Relaxed point defects in CsGaS2 (C2/c)

Each is one defect in a periodic cell, named by the atoms that it adds and removes. Nearby atoms may have rearranged, and its site needn't be the most stable one. Unless it was free, the lattice is the bulk crystal's, which may come from another functional.

S in place of one Cs atom (Cs11Ga12S25, charge -2, atomic moments summing to 0.6 μB), relaxed in r2SCAN:
48
Lattice="0 -12.3382 0 0.8735 -6.1691 -10.9123 11.2608 -6.1691 0.0118" pbc="T T T"
S 9.371 -17.027 -10.493
S 1.829 -17.802 -10.369
S 5.932 -11.043 -10.415
Cs 7.68 -14.083 -9.708
Ga 7.69 -18.303 -9.62
Ga 11.465 -13.149 -9.599
Ga 4.205 -12.27 -9.51
Cs 4.232 -7.88 -9.492
S 5.919 -17.047 -8.821
S 2.562 -10.917 -8.698
S 9.855 -11.589 -8.621
S 10.05 -21.868 -8.299
S 8.159 -19.408 -7.71
S 4.735 -13.402 -7.596
S 1.126 -7.661 -7.411
Cs 2.293 -16.368 -7.336
Cs 10.489 -16.802 -7.043
Ga 6.476 -18.143 -6.88
Cs 6.935 -10.429 -6.926
Ga 3.018 -12.109 -6.809
Ga 10.598 -12.665 -6.708
S 1.262 -13.322 -6.004
S 4.81 -7.125 -6.033
S 8.812 -13.809 -5.848
S 7.132 -17.085 -4.969
S 11.01 -11.23 -4.975
S 3.571 -10.972 -4.9
Cs 9.289 -7.89 -4.374
Cs 5.483 -14.078 -4.102
Ga 9.271 -12.422 -4.098
Ga 1.848 -12.254 -4.088
Ga 5.461 -6.048 -4.131
Cs 1.865 -7.89 -4.002
S 7.545 -11.101 -3.375
S 11.392 -17.227 -3.176
S 3.771 -4.849 -3.161
S 2.389 -13.593 -2.323
S 6.078 -7.336 -2.339
S 9.839 -13.404 -2.129
Ga 0.531 -12.542 -1.468
Ga 8.077 -12.152 -1.401
Cs 4.249 -10.532 -1.409
Ga 4.451 -6.066 -1.363
Cs 0.676 -4.513 -1.305
S 10.077 -7.74 -0.972
Cs 8.625 -16.387 -0.811
S 6.335 -13.387 -0.57
S 2.812 -7.363 -0.419

Ga in place of one S atom (Cs12Ga13S23, charge +2, atomic moments summing to 0.6 μB), relaxed in r2SCAN:
48
Lattice="0 -12.3382 0 0.8735 -6.1691 -10.9123 11.2608 -6.1691 0.0118" pbc="T T T"
S 9.596 -17.415 -10.36
S 5.637 -11.34 -10.336
Ga 11.416 -12.502 -9.741
Ga 7.819 -18.627 -9.555
Cs 7.699 -14.227 -9.488
Ga 3.897 -12.527 -9.463
Cs 4.244 -8.142 -9.466
Cs 11.407 -20.184 -8.761
S 9.905 -11.107 -8.842
S 6.095 -17.352 -8.741
S 2.298 -11.162 -8.563
S 0.998 -7.3 -7.916
S 8.261 -19.822 -7.651
S 4.45 -13.677 -7.574
Ga 10.528 -12.26 -6.943
Ga 6.608 -18.485 -6.822
Cs 10.345 -16.709 -6.782
Cs 6.636 -10.648 -6.806
Ga 2.877 -12.287 -6.654
Cs 2.979 -16.725 -6.637
S 8.847 -13.557 -6.09
S 4.925 -7.419 -5.954
S 1.146 -13.395 -5.597
S 11.071 -11.118 -5.048
S 7.176 -17.317 -4.938
S 3.609 -11.103 -4.821
Cs 1.903 -7.9 -4.363
Ga 9.4 -12.419 -4.192
Cs 9.129 -8.031 -4.15
Cs 5.608 -14.174 -4.09
Ga 5.476 -6.243 -4.069
Ga 1.915 -12.221 -3.826
S 7.725 -11.237 -3.221
S 3.77 -4.99 -3.168
S 0.238 -10.838 -2.91
S 9.937 -13.678 -2.3
S 5.991 -7.475 -2.213
S 2.344 -13.425 -1.915
Cs 4.627 -10.601 -1.393
Ga 4.259 -6.269 -1.35
Cs 7.829 -16.807 -1.326
Ga 8.226 -12.424 -1.331
Cs 0.6 -4.434 -1.332
Ga 0.482 -12.385 -1.218
Ga 0.21 -9.149 -0.931
S 9.928 -7.494 -0.682
S 6.471 -13.648 -0.54
S 2.499 -7.558 -0.497
